Relaxed point defects in Mo2AlC (P63/mmc)

Each is one defect in a periodic cell, named by the atoms that it adds and removes. Nearby atoms may have rearranged, and its site needn't be the most stable one. Unless it was free, the lattice is the bulk crystal's, which may come from another functional.

One C vacancy (Al24C23Mo48), relaxed in r2SCAN:
95
Lattice="-9.034 -5.2158 0 9.034 -5.2158 0 0 0 13.454" pbc="T T T"
C -1.497 -7.838 0
C 1.497 -7.838 0
C -6.04 -5.216 0
C -3.011 -5.216 0
C 0 -5.216 0
C 3.011 -5.216 0
C 6.04 -5.216 0
C -4.517 -2.608 0
C -1.497 -2.593 0
C 1.497 -2.593 0
C 4.517 -2.608 0
Mo 0 -6.968 1.191
Mo -3.011 -6.947 1.204
Mo 3.011 -6.947 1.204
Mo -7.579 -4.376 1.161
Mo -4.511 -4.35 1.204
Mo -1.512 -4.35 1.204
Mo 1.512 -4.35 1.204
Mo 4.511 -4.35 1.204
Mo 7.579 -4.376 1.161
Mo -3 -1.732 1.191
Mo 0 -1.68 1.161
Mo 3 -1.732 1.191
Al -6.056 -3.496 3.342
Al 6.056 -3.496 3.342
Al 0 -3.439 3.342
Al 0 -8.7 3.367
Al -4.522 -6.091 3.359
Al -1.498 -6.086 3.359
Al 1.498 -6.086 3.359
Al 4.522 -6.091 3.359
Al -3.014 -3.47 3.359
Al 3.014 -3.47 3.359
Al -1.5 -0.866 3.367
Al 1.5 -0.866 3.367
Mo -3.011 -6.954 5.519
Mo 0 -6.953 5.524
Mo 3.011 -6.954 5.519
Mo -7.53 -4.348 5.519
Mo -4.516 -4.347 5.519
Mo -1.506 -4.347 5.519
Mo 1.506 -4.347 5.519
Mo 4.516 -4.347 5.519
Mo 7.53 -4.348 5.519
Mo -3.013 -1.739 5.524
Mo 0 -1.737 5.519
Mo 3.013 -1.739 5.524
C -1.506 -7.823 6.727
C 1.506 -7.823 6.727
C -6.022 -5.216 6.727
C -3.011 -5.216 6.727
C 0 -5.216 6.727
C 3.011 -5.216 6.727
C 6.022 -5.216 6.727
C -4.517 -2.608 6.727
C -1.506 -2.608 6.727
C 1.506 -2.608 6.727
C 4.517 -2.608 6.727
C 0 0 6.727
Mo 0 -8.695 7.935
Mo -4.516 -6.085 7.935
Mo -1.506 -6.085 7.935
Mo 1.506 -6.085 7.935
Mo 4.516 -6.085 7.935
Mo -6.021 -3.476 7.93
Mo -3.011 -3.478 7.935
Mo 0 -3.479 7.93
Mo 3.011 -3.478 7.935
Mo 6.021 -3.476 7.93
Mo -1.504 -0.868 7.935
Mo 1.504 -0.868 7.935
Al -3.014 -6.961 10.094
Al 0 -6.993 10.112
Al 3.014 -6.961 10.094
Al -7.534 -4.35 10.087
Al -4.522 -4.341 10.094
Al -1.498 -4.346 10.094
Al 1.498 -4.346 10.094
Al 4.522 -4.341 10.094
Al 7.534 -4.35 10.087
Al -2.978 -1.72 10.112
Al 0 -1.732 10.087
Al 2.978 -1.72 10.112
Mo -4.511 -6.081 12.25
Mo -1.512 -6.082 12.25
Mo 1.512 -6.082 12.25
Mo 4.511 -6.081 12.25
Mo -3.011 -3.485 12.25
Mo 3.011 -3.485 12.25
Mo 0 -8.751 12.293
Mo -6.034 -3.484 12.263
Mo 0 -3.464 12.263
Mo 6.034 -3.484 12.263
Mo -1.455 -0.84 12.293
Mo 1.455 -0.84 12.293
